Relaxed surfaces of Bi2NiO6 (P42/mnm)

Miller indices refer to the conventional cell with roughly a = 4.8 Å, c = 9.8 Å. A slab's termination, or an adsorbate's site, needn't be the most stable one. Unless it was free, the lattice is the bulk crystal's, which may come from another functional.

A (110) slab with CO added as an adsorbate (24 Bi, 1 C, 12 Ni and 73 O atoms), relaxed in r2SCAN+U with the first 36 atoms held:
110
Lattice="9.7275 0 0 0 13.6608 0 0 0 24.0062" pbc="T T F"
O 9.724 0.003 5.896
O 9.724 6.833 5.897
O 3.27 0.005 6.034
O 6.45 0.004 6.035
O 3.273 6.837 6.034
O 6.452 6.833 6.035
O 4.86 2.09 7.1
O 4.86 4.752 7.121
O 4.861 8.919 7.107
O 4.859 11.581 7.115
Bi 1.631 0.005 7.191
Bi 8.089 0.006 7.191
O 1.574 2.157 7.174
O 8.147 2.158 7.171
O 1.576 4.682 7.173
O 8.147 4.685 7.176
Bi 1.633 6.835 7.189
Bi 8.091 6.838 7.192
O 1.575 8.987 7.169
O 8.147 8.989 7.173
O 1.574 11.513 7.178
O 8.146 11.514 7.175
Ni 4.86 0.005 7.254
Ni 4.862 6.836 7.255
Bi 3.204 3.418 7.401
Bi 6.518 3.42 7.394
Ni 9.725 3.422 7.391
Bi 3.203 10.249 7.398
Bi 6.517 10.251 7.397
Ni 9.725 10.252 7.392
O 9.724 0.006 8.602
O -0.001 6.836 8.603
O 3.226 0.009 8.667
O 6.494 0.008 8.668
O 3.225 6.839 8.667
O 6.496 6.84 8.667
O 0.005 3.384 9.402
O 3.266 3.372 9.447
O 6.453 3.404 9.442
O 0.009 10.284 9.402
O 3.265 10.293 9.446
O 6.452 10.26 9.444
Bi 3.248 0.005 10.736
Bi 6.5 0.005 10.743
Ni 9.709 0.004 10.691
O 8.133 1.343 10.723
O 8.133 12.326 10.718
O 4.856 1.365 10.827
Bi 1.612 3.425 10.76
Ni 4.866 3.423 10.77
Bi 8.111 3.423 10.762
O 1.581 5.495 10.752
O 4.866 5.461 10.755
O 8.153 5.494 10.752
Ni 0.004 6.835 10.754
Bi 3.243 6.834 10.754
Bi 6.49 6.836 10.754
O 1.581 8.174 10.757
O 4.865 8.208 10.759
O 8.154 8.176 10.755
Bi 1.614 10.243 10.765
Ni 4.863 10.246 10.77
Bi 8.114 10.247 10.758
O 4.855 12.305 10.823
O 1.598 1.322 10.883
O 1.6 12.348 10.883
O 0.007 3.374 12.127
O 3.263 3.418 12.075
O 6.47 3.393 12.092
O 0.003 10.297 12.128
O 3.264 10.254 12.082
O 6.47 10.277 12.086
O 9.552 0.003 12.792
O 3.226 6.835 12.842
O 6.513 6.831 12.837
O 6.502 13.659 12.847
O 0.013 6.835 12.906
O 3.262 0.011 12.992
Bi 1.446 0 14.019
Ni 0.017 3.376 14.133
Bi 3.227 3.449 14.118
Bi 6.545 3.442 14.144
Bi 3.224 10.208 14.128
Bi 6.538 10.239 14.135
Ni 0.007 10.291 14.133
Ni 4.959 0.005 14.17
O 8.213 4.678 14.311
Bi 1.631 6.834 14.328
Ni 4.879 6.83 14.25
Bi 8.11 6.835 14.324
O 1.536 9.013 14.345
O 8.194 8.995 14.327
Bi 8.012 0.008 14.374
O 1.64 2.065 14.425
O 4.854 2.084 14.424
O 8.169 2.127 14.385
O 1.551 4.653 14.357
O 4.879 4.758 14.403
O 4.899 8.916 14.406
O 8.16 11.545 14.391
O 1.631 11.601 14.417
O 4.857 11.589 14.426
O 0.038 0.005 15.534
O 6.389 0.006 15.537
O 6.48 6.808 15.48
O 3.269 6.86 15.475
O 0.009 6.836 15.627
O 3.553 13.653 16.163
C 4.146 0.033 17.174
O 4.686 0.074 18.188

A (110) slab with CO added as an adsorbate (24 Bi, 1 C, 12 Ni and 73 O atoms, net moment 2 μB), relaxed in r2SCAN+U with the first 36 atoms held:
110
Lattice="9.7275 0 0 0 13.6608 0 0 0 24.0062" pbc="T T F"
O 9.724 0.003 5.896
O 9.724 6.833 5.897
O 3.27 0.005 6.034
O 6.45 0.004 6.035
O 3.273 6.837 6.034
O 6.452 6.833 6.035
O 4.86 2.09 7.1
O 4.86 4.752 7.121
O 4.861 8.919 7.107
O 4.859 11.581 7.115
Bi 1.631 0.005 7.191
Bi 8.089 0.006 7.191
O 1.574 2.157 7.174
O 8.147 2.158 7.171
O 1.576 4.682 7.173
O 8.147 4.685 7.176
Bi 1.633 6.835 7.189
Bi 8.091 6.838 7.192
O 1.575 8.987 7.169
O 8.147 8.989 7.173
O 1.574 11.513 7.178
O 8.146 11.514 7.175
Ni 4.86 0.005 7.254
Ni 4.862 6.836 7.255
Bi 3.204 3.418 7.401
Bi 6.518 3.42 7.394
Ni 9.725 3.422 7.391
Bi 3.203 10.249 7.398
Bi 6.517 10.251 7.397
Ni 9.725 10.252 7.392
O 9.724 0.006 8.602
O -0.001 6.836 8.603
O 3.226 0.009 8.667
O 6.494 0.008 8.668
O 3.225 6.839 8.667
O 6.496 6.84 8.667
O 3.264 3.417 9.442
O 6.455 3.417 9.438
O 9.725 3.419 9.395
O 3.264 10.247 9.443
O 6.457 10.25 9.443
O 9.721 10.248 9.362
Ni 9.723 0.008 10.748
Ni 9.724 6.832 10.747
O 1.58 8.164 10.745
O 8.14 8.164 10.747
Bi 1.592 10.25 10.744
O 1.58 12.337 10.738
O 8.14 12.337 10.742
Bi 3.235 -0.001 10.754
O 1.582 1.349 10.767
O 8.137 1.349 10.764
O 4.86 1.37 10.777
Bi 1.606 3.42 10.759
Ni 4.86 3.421 10.755
Bi 8.113 3.42 10.753
O 1.583 5.491 10.761
O 4.86 5.47 10.771
O 8.137 5.491 10.759
Bi 3.235 6.842 10.753
Bi 6.484 6.842 10.753
O 4.859 8.21 10.761
Ni 4.86 10.251 10.772
Bi 8.126 10.251 10.751
O 4.859 12.292 10.757
Bi 6.485 13.659 10.753
O 3.267 3.422 12.078
O 6.453 3.422 12.075
O 9.721 3.423 12.125
O -0.001 10.254 12.083
O 3.244 10.255 12.085
O 6.471 10.251 12.085
O 3.217 6.859 12.846
O 6.499 6.854 12.846
O 3.218 13.639 12.847
O 6.502 13.636 12.845
O 9.724 0.023 12.907
O 9.724 6.81 12.907
Bi 3.209 3.417 14.113
Bi 6.509 3.423 14.11
Ni 9.722 3.421 14.13
Bi 6.548 10.249 14.126
Bi 3.172 10.253 14.127
Bi 1.625 6.846 14.315
Bi 8.097 6.849 14.311
Ni 4.86 6.864 14.258
O 8.241 9.015 14.326
Ni 9.722 10.25 14.327
O 8.236 11.487 14.348
Ni 4.856 13.636 14.258
Bi 1.619 13.652 14.315
Bi 8.092 13.654 14.313
O 4.857 2.079 14.405
O 1.587 2.151 14.357
O 8.13 2.154 14.353
O 1.589 4.685 14.359
O 8.13 4.688 14.364
O 4.861 4.759 14.407
O 4.861 8.928 14.394
O 1.48 9.016 14.372
O 1.476 11.481 14.372
O 4.857 11.573 14.4
O 3.262 6.914 15.472
O 6.461 6.927 15.472
O 3.255 13.578 15.474
O 6.454 13.595 15.471
O 9.718 0.034 15.615
O 9.724 6.809 15.613
C 9.62 10.218 17.261
O 0.543 10.191 18.179

A (110) slab with CO added as an adsorbate (24 Bi, 1 C, 12 Ni and 73 O atoms), relaxed in r2SCAN+U with the first 36 atoms held:
110
Lattice="9.7275 0 0 0 13.6608 0 0 0 24.0062" pbc="T T F"
O 9.724 0.003 5.896
O 9.724 6.833 5.897
O 3.27 0.005 6.034
O 6.45 0.004 6.035
O 3.273 6.837 6.034
O 6.452 6.833 6.035
O 4.86 2.09 7.1
O 4.86 4.752 7.121
O 4.861 8.919 7.107
O 4.859 11.581 7.115
Bi 1.631 0.005 7.191
Bi 8.089 0.006 7.191
O 1.574 2.157 7.174
O 8.147 2.158 7.171
O 1.576 4.682 7.173
O 8.147 4.685 7.176
Bi 1.633 6.835 7.189
Bi 8.091 6.838 7.192
O 1.575 8.987 7.169
O 8.147 8.989 7.173
O 1.574 11.513 7.178
O 8.146 11.514 7.175
Ni 4.86 0.005 7.254
Ni 4.862 6.836 7.255
Bi 3.204 3.418 7.401
Bi 6.518 3.42 7.394
Ni 9.725 3.422 7.391
Bi 3.203 10.249 7.398
Bi 6.517 10.251 7.397
Ni 9.725 10.252 7.392
O 9.724 0.006 8.602
O -0.001 6.836 8.603
O 3.226 0.009 8.667
O 6.494 0.008 8.668
O 3.225 6.839 8.667
O 6.496 6.84 8.667
O 3.264 3.418 9.441
O 6.456 3.417 9.436
O 9.725 3.422 9.392
O 3.25 10.248 9.437
O 6.47 10.25 9.436
O 9.724 10.252 9.4
O 8.141 5.495 10.749
O 4.86 8.204 10.75
Ni 4.86 10.251 10.728
O 4.86 12.298 10.749
Bi 3.238 0.007 10.752
Bi 6.483 0.006 10.752
Ni 9.724 0.007 10.754
O 1.578 1.346 10.752
O 8.142 1.345 10.752
O 4.86 1.378 10.752
Bi 1.606 3.42 10.755
Ni 4.861 3.42 10.757
Bi 8.113 3.42 10.751
O 1.58 5.495 10.751
O 4.86 5.463 10.75
Bi 3.238 6.835 10.752
Bi 6.483 6.834 10.752
Ni 9.724 6.833 10.754
O 1.578 8.174 10.765
O 8.142 8.174 10.764
Bi 1.598 10.251 10.771
Bi 8.123 10.251 10.77
O 1.579 12.328 10.762
O 8.142 12.328 10.762
O 3.281 10.252 12.05
O 6.44 10.252 12.049
O 3.261 3.42 12.076
O 6.46 3.421 12.073
O 9.722 3.421 12.114
O 9.723 10.252 12.153
O 3.23 0.022 12.84
O 6.491 0.019 12.839
O 3.231 6.821 12.84
O 6.491 6.82 12.839
O 9.724 0.021 12.905
O 9.724 6.82 12.905
Bi 3.201 3.421 14.117
Bi 6.52 3.423 14.114
Ni 9.724 3.424 14.114
Bi 3.219 10.252 14.081
Bi 6.503 10.253 14.08
Ni 9.724 10.254 14.237
Bi 1.635 0.01 14.31
Ni 4.86 0.017 14.257
Bi 8.085 0.011 14.311
O 1.568 2.16 14.343
O 8.153 2.16 14.341
O 1.568 4.683 14.342
O 8.152 4.685 14.343
Bi 1.636 6.833 14.31
Ni 4.86 6.826 14.257
Bi 8.085 6.835 14.311
O 1.611 8.982 14.299
O 8.111 8.982 14.296
O 1.61 11.522 14.302
O 8.11 11.524 14.305
O 4.862 2.092 14.406
O 4.86 4.751 14.404
O 4.862 8.92 14.389
O 4.86 11.586 14.386
O 3.267 0.02 15.478
O 6.453 0.024 15.478
O 3.267 6.824 15.478
O 6.453 6.823 15.477
O 9.725 6.899 15.606
O 9.724 13.606 15.606
C 9.725 10.239 16.462
O 9.725 10.229 17.582

A (110) slab with H2O added as an adsorbate (24 Bi, 2 H, 12 Ni and 73 O atoms), relaxed in r2SCAN+U with the first 36 atoms held:
111
Lattice="9.7275 0 0 0 13.6608 0 0 0 24.0062" pbc="T T F"
O 9.724 0.003 5.896
O 9.724 6.833 5.897
O 3.27 0.005 6.034
O 6.45 0.004 6.035
O 3.273 6.837 6.034
O 6.452 6.833 6.035
O 4.86 2.09 7.1
O 4.86 4.752 7.121
O 4.861 8.919 7.107
O 4.859 11.581 7.115
Bi 1.631 0.005 7.191
Bi 8.089 0.006 7.191
O 1.574 2.157 7.174
O 8.147 2.158 7.171
O 1.576 4.682 7.173
O 8.147 4.685 7.176
Bi 1.633 6.835 7.189
Bi 8.091 6.838 7.192
O 1.575 8.987 7.169
O 8.147 8.989 7.173
O 1.574 11.513 7.178
O 8.146 11.514 7.175
Ni 4.86 0.005 7.254
Ni 4.862 6.836 7.255
Bi 3.204 3.418 7.401
Bi 6.518 3.42 7.394
Ni 9.725 3.422 7.391
Bi 3.203 10.249 7.398
Bi 6.517 10.251 7.397
Ni 9.725 10.252 7.392
O 9.724 0.006 8.602
O -0.001 6.836 8.603
O 3.226 0.009 8.667
O 6.494 0.008 8.668
O 3.225 6.839 8.667
O 6.496 6.84 8.667
O 0 3.415 9.394
O 3.266 3.412 9.44
O 6.456 3.42 9.437
O 0.052 10.276 9.402
O 6.448 10.267 9.429
O 3.263 10.273 9.45
Bi 3.238 0.017 10.749
Bi 6.488 0.009 10.748
Ni 9.715 0.015 10.728
O 8.134 1.356 10.714
O 1.58 5.496 10.742
O 4.868 5.467 10.747
O 8.147 5.494 10.744
Ni 0.001 6.838 10.748
O 4.863 8.207 10.748
O 8.15 8.173 10.72
Bi 8.136 10.252 10.706
O 8.139 12.335 10.737
O 1.584 1.347 10.766
O 4.854 1.378 10.757
Bi 1.608 3.429 10.753
Ni 4.863 3.428 10.756
Bi 8.114 3.426 10.756
Bi 3.241 6.839 10.753
Bi 6.489 6.843 10.751
O 1.584 8.171 10.758
Bi 1.646 10.252 10.831
Ni 4.852 10.25 10.786
O 4.848 12.31 10.796
O 1.594 12.35 10.824
O 6.495 10.244 12.021
O 0.004 3.405 12.121
O 3.264 3.425 12.068
O 6.46 3.413 12.081
O 3.278 10.217 12.142
O 9.698 10.246 12.101
O 6.499 0.071 12.832
O 3.23 6.786 12.836
O 6.512 6.82 12.834
O 3.239 0.127 12.883
O 9.649 0.074 12.851
O 9.723 6.834 12.898
Ni 0.015 3.411 14.126
Bi 3.218 3.436 14.107
Bi 6.531 3.447 14.121
Bi 6.5 10.268 14.053
Ni 9.709 10.28 14.084
O 1.574 11.562 14.122
Ni 4.899 0.012 14.21
Ni 4.875 6.851 14.244
O 4.891 11.606 14.18
Bi 1.576 13.648 14.182
Bi 8.065 0.023 14.322
O 8.175 4.689 14.309
Bi 1.632 6.87 14.3
Bi 8.096 6.851 14.319
O 4.914 8.923 14.286
O 1.541 9.011 14.295
O 8.128 9.01 14.345
Bi 3.219 10.243 14.28
O 8.123 11.538 14.312
O 1.617 2.117 14.382
O 4.872 2.105 14.407
O 8.15 2.17 14.377
O 1.582 4.678 14.361
O 4.874 4.765 14.414
O 6.435 0.038 15.484
O 6.462 6.772 15.474
O 3.266 6.913 15.461
O 3.249 13.615 15.525
O 0.005 6.839 15.607
O 0.029 13.649 15.563
H 3.223 12.836 16.107
O 3.319 10.595 16.319
H 2.884 9.867 16.786

A (110) slab with H2O added as an adsorbate (24 Bi, 2 H, 12 Ni and 73 O atoms), relaxed in r2SCAN+U with the first 36 atoms held:
111
Lattice="9.7275 0 0 0 13.6608 0 0 0 24.0062" pbc="T T F"
O 9.724 0.003 5.896
O 9.724 6.833 5.897
O 3.27 0.005 6.034
O 6.45 0.004 6.035
O 3.273 6.837 6.034
O 6.452 6.833 6.035
O 4.86 2.09 7.1
O 4.86 4.752 7.121
O 4.861 8.919 7.107
O 4.859 11.581 7.115
Bi 1.631 0.005 7.191
Bi 8.089 0.006 7.191
O 1.574 2.157 7.174
O 8.147 2.158 7.171
O 1.576 4.682 7.173
O 8.147 4.685 7.176
Bi 1.633 6.835 7.189
Bi 8.091 6.838 7.192
O 1.575 8.987 7.169
O 8.147 8.989 7.173
O 1.574 11.513 7.178
O 8.146 11.514 7.175
Ni 4.86 0.005 7.254
Ni 4.862 6.836 7.255
Bi 3.204 3.418 7.401
Bi 6.518 3.42 7.394
Ni 9.725 3.422 7.391
Bi 3.203 10.249 7.398
Bi 6.517 10.251 7.397
Ni 9.725 10.252 7.392
O 9.724 0.006 8.602
O -0.001 6.836 8.603
O 3.226 0.009 8.667
O 6.494 0.008 8.668
O 3.225 6.839 8.667
O 6.496 6.84 8.667
O -0.001 3.384 9.393
O 3.263 3.383 9.442
O 6.457 3.382 9.437
O 3.251 10.209 9.435
O 6.472 10.211 9.436
O 9.719 10.205 9.4
O 4.86 5.439 10.703
O 1.579 5.474 10.714
O 8.144 5.474 10.708
Ni 9.725 6.807 10.746
Ni 4.861 10.238 10.727
O 1.577 12.311 10.711
O 4.861 12.282 10.706
O 8.143 12.311 10.72
O 1.58 1.325 10.791
O 8.142 1.326 10.787
O 4.858 1.355 10.792
Bi 1.607 3.399 10.758
Ni 4.86 3.4 10.758
Bi 8.114 3.4 10.751
Bi 3.239 6.807 10.75
Bi 6.482 6.807 10.751
O 1.582 8.15 10.807
O 4.86 8.183 10.795
O 8.139 8.15 10.807
Bi 1.596 10.232 10.766
Bi 8.119 10.232 10.78
Bi 3.236 13.641 10.753
Bi 6.484 13.643 10.753
Ni 9.724 13.643 10.753
O 3.28 10.304 12.042
O 6.43 10.301 12.047
O 3.261 3.431 12.08
O 6.461 3.43 12.075
O 9.722 3.433 12.117
O 0.004 10.3 12.144
O 3.241 6.709 12.836
O 6.479 6.695 12.835
O 3.223 13.584 12.844
O 6.494 13.605 12.842
O 9.726 6.702 12.909
O 0 13.593 12.914
O 8.108 8.924 14.04
Bi 3.2 3.388 14.121
Bi 6.521 3.391 14.115
Ni 9.724 3.393 14.118
O 1.617 8.928 14.097
Bi 3.216 10.227 14.073
Bi 6.508 10.221 14.082
Ni 9.72 10.184 14.235
O 1.567 2.12 14.28
O 8.154 2.123 14.283
Bi 1.645 6.801 14.29
Ni 4.86 6.794 14.261
Bi 8.076 6.804 14.288
O 4.859 8.888 14.349
Bi 1.634 13.624 14.324
Ni 4.86 13.64 14.255
Bi 8.086 13.626 14.318
O 4.863 2.057 14.377
O 1.569 4.65 14.42
O 4.86 4.714 14.447
O 8.151 4.652 14.422
O 8.114 11.471 14.388
O 4.861 11.551 14.409
O 1.609 11.461 14.47
O 3.271 0.043 15.481
O 6.45 0.032 15.479
O 3.256 6.864 15.482
O 6.464 6.875 15.477
O 9.724 6.996 15.6
O 9.722 13.633 15.617
H 9.708 8.714 16.285
O 9.567 9.69 16.271
H 0.44 10.092 16.905

A (110) slab with H2O added as an adsorbate (24 Bi, 2 H, 12 Ni and 73 O atoms), relaxed in r2SCAN+U with the first 36 atoms held:
111
Lattice="9.7275 0 0 0 13.6608 0 0 0 24.0062" pbc="T T F"
O 9.724 0.003 5.896
O 9.724 6.833 5.897
O 3.27 0.005 6.034
O 6.45 0.004 6.035
O 3.273 6.837 6.034
O 6.452 6.833 6.035
O 4.86 2.09 7.1
O 4.86 4.752 7.121
O 4.861 8.919 7.107
O 4.859 11.581 7.115
Bi 1.631 0.005 7.191
Bi 8.089 0.006 7.191
O 1.574 2.157 7.174
O 8.147 2.158 7.171
O 1.576 4.682 7.173
O 8.147 4.685 7.176
Bi 1.633 6.835 7.189
Bi 8.091 6.838 7.192
O 1.575 8.987 7.169
O 8.147 8.989 7.173
O 1.574 11.513 7.178
O 8.146 11.514 7.175
Ni 4.86 0.005 7.254
Ni 4.862 6.836 7.255
Bi 3.204 3.418 7.401
Bi 6.518 3.42 7.394
Ni 9.725 3.422 7.391
Bi 3.203 10.249 7.398
Bi 6.517 10.251 7.397
Ni 9.725 10.252 7.392
O 9.724 0.006 8.602
O -0.001 6.836 8.603
O 3.226 0.009 8.667
O 6.494 0.008 8.668
O 3.225 6.839 8.667
O 6.496 6.84 8.667
O 0 3.417 9.394
O 3.266 3.416 9.44
O 6.456 3.407 9.437
O 0.052 10.215 9.401
O 6.448 10.225 9.429
O 3.263 10.217 9.45
O 4.855 5.457 10.748
O 8.134 5.48 10.703
Bi 3.238 6.819 10.749
Bi 6.488 6.826 10.748
Ni 9.715 6.819 10.729
O 8.139 8.162 10.747
Bi 8.135 10.245 10.706
O 1.585 12.325 10.746
O 4.863 12.29 10.74
O 8.151 12.323 10.709
Ni 0.001 13.657 10.748
O 1.578 1.339 10.75
O 8.146 1.341 10.756
O 4.867 1.368 10.757
Bi 1.608 3.406 10.753
Ni 4.863 3.408 10.756
Bi 8.114 3.409 10.756
O 1.586 5.488 10.757
O 1.593 8.147 10.834
O 4.849 8.187 10.802
Bi 1.645 10.244 10.829
Ni 4.853 10.247 10.785
Bi 3.241 13.657 10.754
Bi 6.489 13.653 10.752
O 6.495 10.264 12.021
O 0.004 3.439 12.121
O 3.264 3.415 12.068
O 6.46 3.429 12.081
O 3.277 10.287 12.141
O 9.699 10.263 12.101
O 3.23 0.036 12.837
O 6.499 6.751 12.832
O 6.511 13.657 12.835
O 3.239 6.701 12.882
O 9.65 6.75 12.851
O 9.725 13.648 12.899
Ni 0.015 3.426 14.126
Bi 3.218 3.394 14.107
Bi 6.532 3.389 14.121
O 1.57 8.93 14.104
Bi 6.5 10.229 14.053
Ni 9.709 10.218 14.084
Bi 1.577 6.844 14.184
Ni 4.899 6.818 14.208
O 4.895 8.885 14.166
Ni 4.875 13.643 14.245
O 8.176 2.143 14.291
O 1.58 2.154 14.349
Bi 8.065 6.813 14.322
O 8.126 8.957 14.294
Bi 3.219 10.241 14.278
O 1.544 11.479 14.322
O 4.909 11.567 14.303
Bi 1.633 13.622 14.303
Bi 8.097 13.645 14.317
O 4.879 2.066 14.408
O 1.618 4.714 14.393
O 4.871 4.727 14.412
O 8.151 4.663 14.391
O 8.126 11.485 14.361
O 6.463 0.072 15.473
O 6.435 6.804 15.483
O 3.247 6.89 15.525
O 3.269 13.599 15.462
O 0.004 -0.001 15.607
O 0.029 6.852 15.563
H 3.224 7.689 16.08
O 3.328 9.841 16.309
H 2.826 10.511 16.794

A (110) slab (24 Bi, 12 Ni and 72 O atoms), relaxed in r2SCAN+U with the first 36 atoms held:
108
Lattice="9.7275 0 0 0 13.6608 0 0 0 24.0062" pbc="T T F"
O 9.724 0.003 5.896
O 9.724 6.833 5.897
O 3.27 0.005 6.034
O 6.45 0.004 6.035
O 3.273 6.837 6.034
O 6.452 6.833 6.035
O 4.86 2.09 7.1
O 4.86 4.752 7.121
O 4.861 8.919 7.107
O 4.859 11.581 7.115
Bi 1.631 0.005 7.191
Bi 8.089 0.006 7.191
O 1.574 2.157 7.174
O 8.147 2.158 7.171
O 1.576 4.682 7.173
O 8.147 4.685 7.176
Bi 1.633 6.835 7.189
Bi 8.091 6.838 7.192
O 1.575 8.987 7.169
O 8.147 8.989 7.173
O 1.574 11.513 7.178
O 8.146 11.514 7.175
Ni 4.86 0.005 7.254
Ni 4.862 6.836 7.255
Bi 3.204 3.418 7.401
Bi 6.518 3.42 7.394
Ni 9.725 3.422 7.391
Bi 3.203 10.249 7.398
Bi 6.517 10.251 7.397
Ni 9.725 10.252 7.392
O 9.724 0.006 8.602
O -0.001 6.836 8.603
O 3.226 0.009 8.667
O 6.494 0.008 8.668
O 3.225 6.839 8.667
O 6.496 6.84 8.667
O 3.263 3.418 9.44
O 6.457 3.417 9.435
O 9.725 3.42 9.392
O 3.264 10.248 9.438
O 6.457 10.249 9.438
O 9.724 10.249 9.393
Bi 3.237 0.005 10.754
Bi 6.484 0.005 10.754
Ni 9.724 0.004 10.754
O 1.578 1.345 10.755
O 8.142 1.344 10.755
O 4.86 1.375 10.756
Bi 1.606 3.42 10.756
Ni 4.861 3.42 10.755
Bi 8.113 3.42 10.752
O 1.579 5.495 10.754
O 4.861 5.465 10.753
O 8.142 5.495 10.751
Bi 3.237 6.836 10.754
Bi 6.483 6.836 10.754
Ni 9.724 6.835 10.754
O 1.578 8.175 10.755
O 4.86 8.206 10.755
O 8.142 8.175 10.755
Bi 1.607 10.25 10.755
Ni 4.86 10.251 10.755
Bi 8.114 10.25 10.754
O 1.579 12.326 10.752
O 4.86 12.295 10.754
O 8.142 12.326 10.752
O 3.264 3.42 12.071
O 6.458 3.42 12.07
O 9.722 3.42 12.116
O 6.458 10.25 12.071
O 3.263 10.251 12.071
O 9.724 10.251 12.116
O 3.225 0.004 12.841
O 6.496 0.002 12.841
O 3.225 6.837 12.84
O 6.495 6.833 12.841
O 9.725 0.003 12.905
O 9.724 6.835 12.905
Bi 3.203 3.419 14.112
Bi 6.518 3.42 14.11
Ni 9.724 3.421 14.117
Bi 3.203 10.249 14.111
Bi 6.518 10.251 14.112
Ni 9.723 10.252 14.117
Bi 1.631 0.004 14.317
Ni 4.861 0.003 14.254
Bi 8.09 0.006 14.317
O 1.574 2.155 14.333
O 8.147 2.157 14.334
O 1.574 4.682 14.333
O 8.147 4.683 14.333
Bi 1.631 6.834 14.317
Ni 4.86 6.834 14.255
Bi 8.09 6.836 14.317
O 1.574 8.987 14.335
O 8.146 8.987 14.335
O 1.573 11.512 14.336
O 8.147 11.514 14.335
O 4.862 2.087 14.397
O 4.86 4.75 14.397
O 4.862 8.918 14.399
O 4.859 11.581 14.397
O 3.271 0.006 15.474
O 6.45 0.006 15.474
O 3.27 6.836 15.474
O 6.45 6.835 15.474
O 9.724 0.005 15.611
O 9.724 6.835 15.61
